Relaxed structures: amorphous Ta77Ti17Hf6 oxide

A learned potential made each cell by melting and quenching, and DFT then relaxed it at 0 K.

A cell of the glass, with its volume free (Hf2O69Ta22Ti5), relaxed in r2SCAN+rVV10:
98
Lattice="11.3025 0 0 0 11.3025 0 0 0 11.3025" pbc="T T T"
Ta 5.698 10.093 0.11
O 6.239 6.586 0.353
O 7.275 9.113 0.448
O 1.412 0.237 0.497
Ta 7.904 7.321 0.855
Ta 9.741 1.61 1.028
O 7.863 1.771 1.025
O 5.67 3.163 1.134
Ta 7.602 3.769 1.132
Ta 0.295 9.906 1.229
O 1.974 8.997 1.258
O 5.691 0.264 1.431
O 4.777 8.976 1.46
O 10.08 11.157 1.492
O 8.073 5.503 1.67
O 0.165 2.257 1.758
O 9.34 3.334 2.074
Ti 1.764 1.233 2.176
Ti 5.393 1.743 2.375
Ta 3.299 8.317 2.386
O 3.568 1.587 2.539
O 10.802 8.768 2.479
O 4.274 6.594 2.609
O 8.219 8.01 2.613
O 0.072 5.24 2.999
O 1.288 11.049 3.054
O 1.889 7.321 3.421
Hf 10.925 3.373 3.518
O 6.624 2.26 3.72
O 1.426 2.483 3.709
O 4.535 3.723 3.731
O 3.366 9.551 3.764
Ta 9.447 8.582 3.902
Ta 4.451 5.703 4.24
O 6.381 5.207 4.349
Ta 0.795 6.22 4.424
O 9.589 10.388 4.383
O 9.791 1.978 4.511
O 2.569 5.045 4.651
O 10.524 7.277 4.712
Hf 3.041 2.875 4.805
Ta 2.097 10.419 4.967
O 3.048 0.821 5.114
Ta 6.163 3.486 5.174
O 8.117 8.219 5.303
O 0.142 4.422 5.413
O 4.313 7.081 5.545
O 0.524 0.055 5.637
Ta 10.015 0.515 5.651
O 1.318 8.869 5.717
O 4.851 2.172 5.834
O 4.685 4.604 6.136
O 1.121 6.539 6.519
O 3.354 10.195 6.491
O 2.164 3.003 6.579
Ta 4.228 0.553 6.805
O 7.209 3.388 6.765
O 8.628 11.14 6.785
Ta 1.323 4.591 7.045
O 6.45 6.284 6.977
Ta 7.652 7.657 7.007
O 5.948 0.073 7.176
O 10.409 1.735 7.182
Ta 4.43 6.206 7.325
Ta 1.329 8.347 7.598
O 6.772 9.052 7.801
O 11.022 9.345 7.839
O 2.918 5.207 7.87
O 3.284 7.833 8.039
O 9.096 7.276 8.11
Ta 7.509 10.814 8.344
O 3.472 0.937 8.44
O 0.493 4.02 8.615
Ta 7.449 3.193 8.682
O 9.228 3.825 8.656
O 7.953 1.459 8.783
Ta 10.672 2.505 8.81
O 0.492 7.319 8.996
O 2.016 9.879 9.019
O 5.192 6.06 9.063
O 0.871 1.304 9.255
O 5.589 3.097 9.283
O 8.866 9.841 9.252
Ta 10.172 8.37 9.372
Ti 3.441 8.764 9.803
O 6.393 11.05 9.923
Ta 2.359 0.404 9.961
O 5.204 8.531 10.1
O 10.028 1.951 10.548
O 7.657 3.967 10.635
Ti 4.701 6.456 10.735
O 3.771 10.472 10.73
Ti 4.57 3.156 10.787
O 9.216 7.328 10.838
O 3.251 1.924 10.859
O 3.088 7.373 10.889
O 11.048 9.301 10.878
O 3.957 4.764 11.057

A cell of the glass, with its volume free (Hf2O69Ta22Ti5), relaxed in r2SCAN+rVV10:
98
Lattice="10.9444 0 0 0 10.9444 0 0 0 10.9444" pbc="T T T"
O 2.725 3.168 0.04
O 4.225 5.421 0.123
O 9.005 9.375 0.123
O 8.671 3.877 0.224
Ti 5.904 4.85 0.193
Ta 2.356 5.036 0.537
O 6.336 8.852 0.453
O 5.836 3.164 0.753
O 10.064 7.254 0.849
Ti 9.704 5.352 0.929
O 0.396 4.644 1.013
O 2.151 6.983 0.968
O 0.649 9.467 0.96
O 2.856 0.632 1.126
Ti 2.351 8.739 1.097
O 6.682 0.435 1.24
O 10.546 1.836 1.153
O 6.583 6.06 1.385
Ta 10.05 8.95 1.892
Ta 6.565 7.855 2.004
Hf 6.344 2.091 2.317
O 2.703 4.969 2.491
O 8.26 8.172 2.524
O 9.296 10.61 2.471
O 9.093 5.154 2.596
O 8.284 2.298 2.673
O 2.811 9.467 2.698
Ta 9.952 1.373 3.015
O 2.501 2.374 3.013
Ta 2.581 0.403 3.102
O 5.562 8.886 3.25
O 0.745 0.414 3.303
O 4.853 1.088 3.347
O 5.697 3.827 3.486
O 10.926 8.246 3.479
O 0.042 3.12 3.566
Ta 1.836 3.926 3.735
O 6.187 6.646 4.191
Hf 9.696 4.532 4.35
O 0.585 5.507 4.47
O 9.37 1.389 4.841
Ta 6.271 4.861 4.844
O 3.019 0.44 4.986
O 9.166 6.403 5.008
O 7.915 3.975 5.148
Ta 10.732 7.331 5.097
Ta 5.553 8.381 5.098
O 3.585 8.505 5.095
Ta 4.842 0.951 5.277
O 6.631 1.83 5.292
O 2.8 3.686 5.336
O 5.473 10.25 5.699
O 7.23 8.615 6.061
O 9.926 8.808 6.113
Ta 8.25 2.064 6.236
O 5.045 4.636 6.237
O 10.09 3.34 6.316
O 1.279 7.24 6.369
O 4.924 7.247 6.62
O 4.464 2.008 6.845
O 0.462 1.192 6.869
Ta 2.968 8.371 6.867
O 8.232 0.352 7.049
O 7.223 5.817 7.116
O 1.63 9.687 7.122
Ta 3.429 3.543 7.166
Ta 8.518 9.363 7.225
O 1.499 4.478 7.309
O 10.087 5.901 7.547
Ta 0.367 2.933 7.726
O 7.966 3.254 7.773
Ta 5.496 6.021 8.037
O 4.104 9.47 7.971
Ta 1.028 6.273 8.232
O 2.854 6.969 8.18
Ta 0.631 10.835 8.237
O 2.37 2.41 8.361
Ta 8.537 5.054 8.368
O 4.205 4.647 8.5
O 8.353 8.019 8.55
O 9.976 9.974 8.586
O 10.118 3.801 9.024
O 5.461 7.524 9.159
O 0.309 7.748 9.215
O 6.785 10.153 9.232
O 0.04 1.626 9.252
O 6.701 5.112 9.417
Ta 5.037 9.398 9.602
O 1.867 10.875 9.653
O 1.503 5.359 9.769
O 4.562 0.539 9.891
Ti 9.596 7.903 9.938
O 9.067 6.055 10.002
O 8.41 1.171 10.236
Ta 2.975 1.33 10.37
Ta 9.695 2.42 10.566
O 3.705 9.033 10.861
Ti 7.561 10.583 10.866
